Relaxed structures from a DFT study of Hf(NMe2)4 adsorbed on hydroxylated anatase TiO2(001), with 4.7 terminal OH per nm²

They can include metastable forms and reference structures, such as a clean host or a free molecule. Learned potentials proposed many of the starting structures, and made any amorphous part.

A slab (C8H36HfN4O78Ti36), relaxed in r2SCAN+rVV10 with the first 63 atoms held:
163
Lattice="11.3252 0 0 0 11.3252 0 0 0 36" pbc="T T F"
H 8.209 0.358 5
H 1.219 0.565 5.51
H 5.074 3.08 5.616
O 7.602 0.597 5.709
H 11.316 2.146 5.725
O 0.296 0.587 5.818
O 3.492 0.589 5.821
H 3.692 1.567 5.768
H 7.426 2.144 5.76
O 11.254 3.138 5.788
O 4.137 3.077 5.883
O 7.269 3.125 5.881
O 0.017 5.879 6.621
O 3.733 5.895 6.627
O 7.56 5.909 6.598
O 11.28 9.149 6.622
O 3.805 9.166 6.598
O 7.571 9.197 6.658
Ti 11.31 4.165 7.205
Ti 3.755 10.856 7.22
Ti 7.536 10.867 7.233
Ti 3.772 4.221 7.28
Ti 7.527 4.213 7.252
Ti 11.322 10.812 7.269
Ti -0.001 7.499 7.414
Ti 3.772 7.538 7.405
Ti 7.549 7.511 7.417
O 9.453 11.131 7.65
O 5.666 11.151 7.643
O 1.909 3.917 7.657
O 9.411 4.004 7.693
O 5.644 4.198 7.778
O 5.663 7.532 7.775
O 9.434 7.519 7.785
O 1.884 7.566 7.78
O 1.871 10.9 7.752
O 3.765 3.738 9.233
O 7.541 3.722 9.218
O 11.323 3.737 9.187
O 7.551 11.246 9.197
O 11.315 11.25 9.237
O 3.781 11.277 9.204
O 3.774 7.502 9.328
O 7.546 7.479 9.333
O 11.324 7.494 9.337
Ti 1.874 3.714 9.639
Ti 9.431 3.734 9.633
Ti 5.655 11.305 9.639
Ti 9.438 11.298 9.65
Ti 5.659 3.75 9.663
Ti 1.887 7.501 9.727
Ti 5.658 7.518 9.728
Ti 9.437 7.51 9.728
Ti 1.89 11.271 9.658
O 1.877 1.839 10.058
O 5.665 1.846 10.059
O 9.434 1.844 10.06
O 1.883 5.615 10.093
O 5.657 5.631 10.125
O 9.435 5.617 10.103
O 1.894 9.389 10.119
O 5.66 9.404 10.093
O 9.427 9.398 10.096
O 1.844 7.51 11.65
O 5.598 11.297 11.643
O 9.452 11.271 11.625
O 1.815 3.738 11.652
O 5.715 3.727 11.66
O 9.419 3.731 11.689
O 5.641 7.509 11.701
O 9.485 7.511 11.687
O 1.96 11.287 11.679
Ti 5.603 9.421 12.046
Ti 9.47 9.412 12.036
Ti 9.412 1.841 12.074
Ti 1.896 1.881 12.085
Ti 5.695 1.853 12.112
Ti 1.839 5.631 12.062
Ti 5.683 5.586 12.082
Ti 9.398 5.604 12.111
Ti 1.976 9.415 12.06
O 7.555 9.404 12.411
O 0.008 1.748 12.478
O 7.552 1.762 12.461
O 3.771 1.936 12.514
O 3.74 5.578 12.466
O 7.527 5.709 12.498
O 3.786 9.316 12.458
O 0.048 9.428 12.467
O 11.287 5.598 12.565
O 9.46 1.639 13.994
O 1.877 6.153 13.957
O 9.454 9.339 13.996
O 5.652 9.464 14.013
O 5.696 1.814 14.094
O 1.837 1.923 14.079
O 5.611 5.446 14.081
O 9.398 5.833 14.134
O 1.959 9.181 14.072
Ti 0.072 9.367 14.348
Ti 7.582 9.41 14.277
Ti 0.024 1.431 14.442
Ti 3.717 5.895 14.385
Ti 3.772 1.58 14.482
Ti 11.305 6.086 14.491
Ti 7.581 1.607 14.575
O 7.834 3.765 14.621
Ti 7.465 5.735 14.563
Ti 3.837 9.379 14.577
H 8.8 3.748 14.663
O 3.615 11.173 14.711
O 7.536 11.131 14.878
O 7.283 7.654 14.993
O 0.088 11.063 15.042
O 4.197 7.461 15.164
O 11.26 7.75 15.203
O 3.146 4.758 15.712
H 2.168 4.758 15.833
O 0.32 4.928 15.816
O 10.989 2.478 15.949
H 0.045 3.962 15.931
O 3.752 2.295 16.122
H 3.553 3.258 16.185
H 10.074 2.351 16.274
H 9.027 8.44 16.314
O 8.088 1.871 16.379
N 6.901 5.617 16.522
H 5.126 4.499 16.594
N 4.371 9.495 16.616
H 8.902 6.338 16.739
Hf 5.845 7.718 16.689
H 5.817 11.032 16.676
H 8.118 1.029 16.847
H 6.605 3.536 16.762
H 2.534 8.409 16.763
H 4.155 0.248 16.976
C 6.124 4.482 17.015
H 8.973 10.072 17.017
H 2.394 10.168 17.007
H 8.675 4.608 17.1
C 4.869 10.768 17.146
C 8.222 5.604 17.18
C 8.755 9.006 17.202
C 3.026 9.288 17.188
H 3.202 6.537 17.581
N 7.37 8.792 17.586
H 9.435 8.683 18.005
H 6.029 4.541 18.103
H 8.128 5.851 18.242
H 5.016 10.693 18.226
H 3.092 9.137 18.271
C 3.748 6.411 18.515
N 5.073 7.008 18.454
H 3.805 5.33 18.708
H 7.299 10.576 18.733
C 7.161 9.491 18.847
H 6.163 9.315 19.244
H 3.148 6.857 19.322
H 6.806 7.085 19.648
H 7.891 9.154 19.597
C 5.777 6.73 19.689
H 5.798 5.653 19.912
H 5.282 7.216 20.544

A slab (C8H36HfN4O78Ti36), relaxed in r2SCAN+rVV10 with the first 63 atoms held:
163
Lattice="11.3252 0 0 0 11.3252 0 0 0 36" pbc="T T F"
H 8.209 0.358 5
H 1.219 0.565 5.51
H 5.074 3.08 5.616
O 7.602 0.597 5.709
H 11.316 2.146 5.725
O 0.296 0.587 5.818
O 3.492 0.589 5.821
H 3.692 1.567 5.768
H 7.426 2.144 5.76
O 11.254 3.138 5.788
O 4.137 3.077 5.883
O 7.269 3.125 5.881
O 0.017 5.879 6.621
O 3.733 5.895 6.627
O 7.56 5.909 6.598
O 11.28 9.149 6.622
O 3.805 9.166 6.598
O 7.571 9.197 6.658
Ti 11.31 4.165 7.205
Ti 3.755 10.856 7.22
Ti 7.536 10.867 7.233
Ti 3.772 4.221 7.28
Ti 7.527 4.213 7.252
Ti 11.322 10.812 7.269
Ti -0.001 7.499 7.414
Ti 3.772 7.538 7.405
Ti 7.549 7.511 7.417
O 9.453 11.131 7.65
O 5.666 11.151 7.643
O 1.909 3.917 7.657
O 9.411 4.004 7.693
O 5.644 4.198 7.778
O 5.663 7.532 7.775
O 9.434 7.519 7.785
O 1.884 7.566 7.78
O 1.871 10.9 7.752
O 3.765 3.738 9.233
O 7.541 3.722 9.218
O 11.323 3.737 9.187
O 7.551 11.246 9.197
O 11.315 11.25 9.237
O 3.781 11.277 9.204
O 3.774 7.502 9.328
O 7.546 7.479 9.333
O 11.324 7.494 9.337
Ti 1.874 3.714 9.639
Ti 9.431 3.734 9.633
Ti 5.655 11.305 9.639
Ti 9.438 11.298 9.65
Ti 5.659 3.75 9.663
Ti 1.887 7.501 9.727
Ti 5.658 7.518 9.728
Ti 9.437 7.51 9.728
Ti 1.89 11.271 9.658
O 1.877 1.839 10.058
O 5.665 1.846 10.059
O 9.434 1.844 10.06
O 1.883 5.615 10.093
O 5.657 5.631 10.125
O 9.435 5.617 10.103
O 1.894 9.389 10.119
O 5.66 9.404 10.093
O 9.427 9.398 10.096
O 5.642 11.3 11.636
O 9.427 11.281 11.602
O 1.891 3.726 11.67
O 5.642 3.727 11.691
O 9.435 3.718 11.686
O 1.848 7.513 11.658
O 5.697 7.516 11.695
O 9.428 7.507 11.693
O 1.899 11.294 11.667
Ti 1.871 9.417 12.036
Ti 5.68 9.418 12.032
Ti 9.424 9.402 12.036
Ti 5.667 1.849 12.123
Ti 9.41 1.825 12.083
Ti 1.884 1.872 12.107
Ti 1.865 5.622 12.081
Ti 5.683 5.595 12.114
Ti 9.43 5.577 12.12
O 3.772 9.353 12.411
O 7.551 9.444 12.441
O 11.315 9.419 12.439
O 0.01 1.821 12.524
O 7.537 1.863 12.514
O 3.777 5.643 12.504
O 11.318 5.592 12.531
O 3.753 1.823 12.574
O 7.547 5.614 12.577
O 9.449 1.341 13.95
O 1.889 6.086 13.959
O 1.887 9.342 13.986
O 5.654 9.423 13.975
O 9.435 9.425 13.994
O 5.644 1.635 14.082
O 1.863 1.787 14.138
O 5.631 5.766 14.107
O 9.459 5.828 14.085
Ti 3.772 9.357 14.306
Ti 3.77 6.056 14.429
Ti 7.55 9.403 14.388
Ti 11.317 9.395 14.363
Ti 3.767 1.431 14.536
Ti 7.57 1.37 14.532
Ti 11.307 1.389 14.473
Ti 0.013 6.087 14.495
Ti 7.557 6.038 14.565
O 3.717 11.07 15.005
O 3.828 7.723 15.115
O 0.082 11.048 15.141
O 7.522 7.743 15.156
O 11.293 7.771 15.169
O 7.511 10.98 15.244
O 3.334 4.787 15.726
O 7.821 2.481 15.791
O 10.824 2.539 15.841
O 0.351 4.957 15.837
H 0.014 4.014 15.899
H 7.719 3.974 15.909
H 2.361 4.786 15.851
H 9.855 2.57 15.985
O 7.585 4.981 15.976
H 3.722 3.295 16.086
O 3.868 2.309 16.216
H 5.318 9.809 16.66
H 6.235 2.859 17.031
H 2.881 9.457 17.037
C 5.344 10.305 17.641
H 6.153 11.046 17.581
H 4.672 4.537 17.729
H 2.251 4.106 17.825
N 5.966 2.882 18.019
H 0.66 3.362 18.009
C 2.99 9.981 17.999
N 4.081 10.924 17.964
H 6.33 4.973 18.146
H 2.044 10.487 18.201
C 5.528 4.258 18.344
Hf 4.1 1.562 18.377
H 5.637 9.546 18.382
H 7.51 1.535 18.523
H 7.993 3.241 18.516
C 1.629 3.517 18.498
N 2.264 2.263 18.833
C 7.189 2.546 18.774
H 3.144 9.206 18.765
H 0.503 1.222 19.364
H 1.452 4.127 19.398
H 5.253 4.3 19.399
C 1.474 1.513 19.791
H 6.973 2.6 19.839
H 1.995 0.604 20.102
H 5.738 10.953 20.206
N 4.69 1.446 20.35
H 1.277 2.104 20.697
C 5.507 0.405 20.935
H 3.699 3.203 20.937
H 6.464 0.793 21.323
C 4.39 2.458 21.339
H 5.294 2.987 21.689
H 4.997 11.251 21.785
H 3.924 2.017 22.233

A slab (C8H36HfN4O78Ti36), relaxed in r2SCAN+rVV10 with the first 63 atoms held:
163
Lattice="11.3252 0 0 0 11.3252 0 0 0 36" pbc="T T F"
H 8.209 0.358 5
H 1.219 0.565 5.51
H 5.074 3.08 5.616
O 7.602 0.597 5.709
H 11.316 2.146 5.725
O 0.296 0.587 5.818
O 3.492 0.589 5.821
H 3.692 1.567 5.768
H 7.426 2.144 5.76
O 11.254 3.138 5.788
O 4.137 3.077 5.883
O 7.269 3.125 5.881
O 0.017 5.879 6.621
O 3.733 5.895 6.627
O 7.56 5.909 6.598
O 11.28 9.149 6.622
O 3.805 9.166 6.598
O 7.571 9.197 6.658
Ti 11.31 4.165 7.205
Ti 3.755 10.856 7.22
Ti 7.536 10.867 7.233
Ti 3.772 4.221 7.28
Ti 7.527 4.213 7.252
Ti 11.322 10.812 7.269
Ti -0.001 7.499 7.414
Ti 3.772 7.538 7.405
Ti 7.549 7.511 7.417
O 9.453 11.131 7.65
O 5.666 11.151 7.643
O 1.909 3.917 7.657
O 9.411 4.004 7.693
O 5.644 4.198 7.778
O 5.663 7.532 7.775
O 9.434 7.519 7.785
O 1.884 7.566 7.78
O 1.871 10.9 7.752
O 3.765 3.738 9.233
O 7.541 3.722 9.218
O 11.323 3.737 9.187
O 7.551 11.246 9.197
O 11.315 11.25 9.237
O 3.781 11.277 9.204
O 3.774 7.502 9.328
O 7.546 7.479 9.333
O 11.324 7.494 9.337
Ti 1.874 3.714 9.639
Ti 9.431 3.734 9.633
Ti 5.655 11.305 9.639
Ti 9.438 11.298 9.65
Ti 5.659 3.75 9.663
Ti 1.887 7.501 9.727
Ti 5.658 7.518 9.728
Ti 9.437 7.51 9.728
Ti 1.89 11.271 9.658
O 1.877 1.839 10.058
O 5.665 1.846 10.059
O 9.434 1.844 10.06
O 1.883 5.615 10.093
O 5.657 5.631 10.125
O 9.435 5.617 10.103
O 1.894 9.389 10.119
O 5.66 9.404 10.093
O 9.427 9.398 10.096
O 9.362 3.731 11.649
O 5.612 11.279 11.602
O 9.477 11.297 11.649
O 1.917 3.724 11.656
O 5.665 3.725 11.688
O 1.846 7.508 11.688
O 5.666 7.527 11.702
O 9.461 7.505 11.697
O 1.875 11.294 11.659
Ti 5.667 9.41 12.042
Ti 5.634 1.829 12.054
Ti 1.866 1.856 12.087
Ti 9.442 1.877 12.06
Ti 1.884 5.601 12.084
Ti 5.669 5.59 12.11
Ti 9.403 5.598 12.107
Ti 1.813 9.41 12.065
Ti 9.521 9.412 12.066
O 7.539 1.774 12.439
O 7.574 9.443 12.435
O 3.754 1.858 12.516
O 11.314 1.911 12.48
O 11.309 5.523 12.502
O 3.785 5.666 12.503
O 7.524 5.669 12.548
O 0.009 9.422 12.488
O 3.751 9.401 12.456
O 5.665 1.44 13.941
O 1.895 5.835 13.999
O 9.475 9.323 14.037
O 5.676 9.46 13.992
O 1.871 1.679 14.085
O 9.389 1.871 14.053
O 5.63 5.662 14.127
O 9.418 5.662 14.066
O 1.846 9.426 14.074
Ti 3.78 9.407 14.329
Ti 7.587 9.402 14.317
Ti 7.54 1.42 14.378
Ti 3.79 1.427 14.472
Ti 11.295 1.531 14.498
Ti 11.313 5.827 14.454
Ti 3.779 6.028 14.466
Ti 7.542 6.01 14.564
Ti 0.031 9.289 14.646
O 11.261 7.525 14.986
O 3.819 7.716 15.048
O 7.511 7.725 15.058
O 3.791 11.07 15.095
O 7.675 11.096 15.062
O 11.036 11.183 15.096
O 7.147 2.582 15.769
O 4.11 2.489 15.876
O 0.218 4.727 15.859
O 3.429 4.947 15.944
H 6.19 2.578 15.972
H 3.887 3.466 15.959
O 11.222 2.125 16.148
H 0.067 3.77 16.064
H 7.491 4.118 16.056
H 2.476 4.877 16.127
O 7.597 5.104 16.092
H 2.111 10.707 16.49
H 2.447 8.966 16.611
H 8.928 9.177 16.576
N 0.392 9.481 16.776
H 9.155 2.571 17.028
C 1.816 9.785 16.986
Hf 10.704 0.244 17.222
H 0.843 7.518 17.432
H 10.45 7.887 17.386
H 7.44 9.725 17.375
H 1.875 2.006 17.467
C 8.49 9.437 17.542
C 0.101 8.306 17.607
H 7.393 1.24 18.035
N 9.285 2.169 17.956
H 8.481 8.513 18.137
H 2.032 9.889 18.054
N 9.243 10.49 18.186
H 11.013 3.344 18.257
C 1.91 1.511 18.436
H 7.378 2.978 18.418
H 2.839 0.923 18.48
C 7.933 2.043 18.531
N 0.742 0.674 18.645
C 10.051 3.166 18.73
H 0.135 8.578 18.669
H 9.504 4.112 18.8
H 1.978 2.286 19.214
H 8.015 1.819 19.592
C 8.809 10.626 19.559
H 7.723 10.772 19.64
H 10.222 2.774 19.733
C 0.801 0.044 19.95
H 9.299 0.142 20.052
H 9.052 9.717 20.133
H 0.004 10.639 20.08
H 1.758 10.845 20.093
H 0.723 0.788 20.757

A slab (C8H36HfN4O78Ti36), relaxed in r2SCAN+rVV10 with the first 63 atoms held:
163
Lattice="11.3252 0 0 0 11.3252 0 0 0 36" pbc="T T F"
H 8.209 0.358 5
H 1.219 0.565 5.51
H 5.074 3.08 5.616
O 7.602 0.597 5.709
H 11.316 2.146 5.725
O 0.296 0.587 5.818
O 3.492 0.589 5.821
H 3.692 1.567 5.768
H 7.426 2.144 5.76
O 11.254 3.138 5.788
O 4.137 3.077 5.883
O 7.269 3.125 5.881
O 0.017 5.879 6.621
O 3.733 5.895 6.627
O 7.56 5.909 6.598
O 11.28 9.149 6.622
O 3.805 9.166 6.598
O 7.571 9.197 6.658
Ti 11.31 4.165 7.205
Ti 3.755 10.856 7.22
Ti 7.536 10.867 7.233
Ti 3.772 4.221 7.28
Ti 7.527 4.213 7.252
Ti 11.322 10.812 7.269
Ti -0.001 7.499 7.414
Ti 3.772 7.538 7.405
Ti 7.549 7.511 7.417
O 9.453 11.131 7.65
O 5.666 11.151 7.643
O 1.909 3.917 7.657
O 9.411 4.004 7.693
O 5.644 4.198 7.778
O 5.663 7.532 7.775
O 9.434 7.519 7.785
O 1.884 7.566 7.78
O 1.871 10.9 7.752
O 3.765 3.738 9.233
O 7.541 3.722 9.218
O 11.323 3.737 9.187
O 7.551 11.246 9.197
O 11.315 11.25 9.237
O 3.781 11.277 9.204
O 3.774 7.502 9.328
O 7.546 7.479 9.333
O 11.324 7.494 9.337
Ti 1.874 3.714 9.639
Ti 9.431 3.734 9.633
Ti 5.655 11.305 9.639
Ti 9.438 11.298 9.65
Ti 5.659 3.75 9.663
Ti 1.887 7.501 9.727
Ti 5.658 7.518 9.728
Ti 9.437 7.51 9.728
Ti 1.89 11.271 9.658
O 1.877 1.839 10.058
O 5.665 1.846 10.059
O 9.434 1.844 10.06
O 1.883 5.615 10.093
O 5.657 5.631 10.125
O 9.435 5.617 10.103
O 1.894 9.389 10.119
O 5.66 9.404 10.093
O 9.427 9.398 10.096
O 5.663 11.274 11.595
O 9.453 11.3 11.642
O 1.934 3.729 11.65
O 5.675 3.724 11.695
O 9.359 3.727 11.656
O 1.846 7.507 11.684
O 5.657 7.527 11.7
O 9.452 7.508 11.703
O 1.855 11.295 11.664
Ti 5.655 9.407 12.041
Ti 5.67 1.82 12.056
Ti 1.872 1.867 12.08
Ti 9.452 1.869 12.081
Ti 1.884 5.606 12.083
Ti 5.67 5.589 12.111
Ti 9.403 5.59 12.108
Ti 1.797 9.412 12.065
Ti 9.494 9.417 12.053
O 3.744 9.428 12.445
O 7.562 9.419 12.45
O 3.781 1.818 12.475
O 7.556 1.799 12.499
O 11.319 1.923 12.483
O 11.31 5.518 12.495
O 3.789 5.669 12.51
O 11.307 9.423 12.468
O 7.523 5.678 12.556
O 5.665 1.355 13.932
O 1.898 5.849 13.994
O 1.83 9.356 14.046
O 5.649 9.452 13.999
O 1.916 1.795 14.052
O 9.421 1.763 14.084
O 9.42 5.649 14.066
O 5.632 5.706 14.134
O 9.469 9.457 14.054
Ti 3.737 9.407 14.322
Ti 7.545 9.407 14.335
Ti 3.803 1.401 14.415
Ti 7.556 1.397 14.442
Ti 11.316 5.845 14.448
Ti 0.017 1.566 14.52
Ti 3.778 6.05 14.466
Ti 7.552 6.023 14.57
Ti 11.288 9.336 14.604
O 11.255 7.547 14.918
O 3.794 7.733 15.076
O 7.565 7.746 15.094
O 3.666 11.06 15.121
O 7.591 11.059 15.125
O 0.103 11.21 15.097
O 4.106 2.516 15.801
O 7.038 2.579 15.75
H 6.067 2.611 15.875
H 3.863 3.495 15.876
O 0.247 4.8 15.897
O 3.413 4.95 15.935
H 0.132 3.831 16.08
H 7.48 4.108 16.074
H 2.453 4.896 16.094
O 7.584 5.095 16.074
O 0.061 2.196 16.154
H 1.6 8.073 16.499
H 2.279 1.765 16.791
N 11.287 9.417 16.795
H 2.071 9.721 16.922
H 9.325 8.652 17.017
C 1.324 8.938 17.11
H 10.596 7.459 17.238
Hf 11.278 0.298 17.351
H 9.668 3.096 17.415
C 10.325 8.501 17.426
H 7.462 0.275 17.601
H 3.531 11.191 17.572
N 9.426 1.024 17.712
N 2.047 1.371 17.703
H 8.023 2.589 17.797
C 9.077 2.404 18.014
H 8.68 10.399 18.03
H 4.114 1.434 18.134
C 8.386 0.116 18.169
C 3.285 0.725 18.191
H 0.863 3.052 18.222
H 1.395 8.632 18.154
H 10.295 8.668 18.51
C 1.752 2.531 18.576
H 2.595 3.23 18.576
H 9.236 2.644 19.077
H 8.159 0.252 19.235
H 3.147 0.418 19.223
H 1.951 10.014 19.36
N 0.171 11.175 19.386
H 1.578 2.168 19.588
C 1.176 10.357 20.04
H 9.903 1.062 20.069
C 10.651 0.374 20.446
H 0.729 9.467 20.513
H 1.678 10.914 20.849
H 10.133 10.892 20.988
H 11.252 0.913 21.196
